Relaxed structures: AuSn with Pd on 4 of 10 Au sites

The cell and atoms relaxed within their starting symmetry. The learned potential PET-MAD chose the sites of any additives.

The crystal (Au6Pd4Sn10), relaxed in r2SCAN:
{"group": "P-1", "cell": {"a": 7.031, "b": 7.3, "c": 9.204, "alpha": 113.31, "beta": 94.5, "gamma": 90.02}, "sites": [["Au", "1a", 0, 0, 0], ["Au", "1e", 0.5, 0.5, 0], ["Au", "2i", 0.2026, 0.605, 0.2031], ["Au", "2i", 0.3998, 0.205, 0.4006], ["Pd", "2i", 0.1001, 0.299, 0.5999], ["Pd", "2i", 0.2993, 0.8995, 0.7996], ["Sn", "2i", 0.0404, 0.9874, 0.3068], ["Sn", "2i", 0.1488, 0.6149, 0.8912], ["Sn", "2i", 0.2388, 0.587, 0.5072], ["Sn", "2i", 0.3569, 0.2073, 0.0953], ["Sn", "2i", 0.4384, 0.1771, 0.6986]]}
